Relaxed point defects in InAsO4 (P3121)

Each is one defect in a periodic cell, named by the atoms that it adds and removes. Nearby atoms may have rearranged, and its site needn't be the most stable one. Unless it was free, the lattice is the bulk crystal's, which may come from another functional.

One O vacancy (As12In12O47), relaxed in HSE06:
71
Lattice="-10.4888 0 0 5.2444 -9.0836 0 0 0 12.2134" pbc="T T T"
In -3.838 -6.609 0.008
In 1.372 -6.581 0.008
In -1.21 -1.999 0.032
O -1.95 -6.363 0.715
O 3.291 -6.4 0.67
O -4.565 -1.833 0.684
O 0.668 -1.734 0.762
O -4.834 -7.282 1.672
O 0.407 -7.227 1.694
O -2.209 -2.727 1.657
O -7.443 -2.625 1.698
As 4.013 -7.108 2.008
As -3.836 -2.531 2.027
As -1.217 -7.015 2.078
As -9.056 -2.394 2.107
O 3.373 -8.617 2.378
O -4.491 -4.039 2.376
O -1.889 -8.49 2.514
O 0.805 -3.903 2.496
O -6.684 -6.16 3.378
O -1.435 -6.006 3.406
O -4.055 -1.566 3.388
O -9.262 -1.395 3.448
In -5.527 -4.618 4.041
In -0.259 -4.512 4.124
In -2.936 -0.016 4.068
In -2.95 -8.922 4.217
O 1.21 -7.55 4.784
O -6.64 -3.114 4.801
O -1.398 -2.971 4.793
O -4.348 -5.452 5.453
O -6.975 -0.564 5.704
O -1.749 -0.453 5.683
O 0.836 -5.054 5.755
As -3.63 -6.918 5.901
As 1.478 -6.565 6.124
As -6.383 -2.08 6.099
As -1.138 -1.963 6.109
O -4.744 -1.927 6.45
O -2.123 -6.412 6.51
O 3.113 -6.367 6.451
O 0.496 -1.785 6.467
O -4.493 -7.519 7.245
O 0.765 -7.236 7.488
O -7.124 -2.705 7.473
O -1.858 -2.602 7.483
In -6.299 -7.072 8.045
In -9.03 -2.482 8.136
In -1.139 -7.014 8.177
In -3.765 -2.457 8.166
O 3.309 -8.745 8.819
O -4.52 -4.219 8.833
O -1.893 -8.778 8.863
O 0.661 -4.207 8.851
O -6.445 -5.877 9.703
O -1.265 -5.817 9.831
O -9.115 -1.298 9.797
O -3.887 -1.253 9.799
As -5.512 -4.555 10.148
As -2.885 -9.077 10.182
As 2.35 -9.028 10.165
As -0.293 -4.498 10.203
O -3.875 -7.764 10.538
O 1.34 -7.738 10.546
O -6.529 -3.273 10.544
O -1.279 -3.192 10.583
O -4.591 -4.86 11.521
O -1.945 -0.248 11.519
O 0.664 -4.798 11.554
O -7.204 -0.304 11.551
In -6.461 -2.081 12.205
